Relaxed structures: bilayer GeTe

The layers stand free in vacuum.

One layer alone (GeTe), relaxed in r2SCAN+rVV10:
2
Lattice="4.0123 0 0 -2.0061 3.4747 0 0 0 19.44" pbc="T T F"
Ge 2.006 1.158 10.93
Te 0 0 12.44
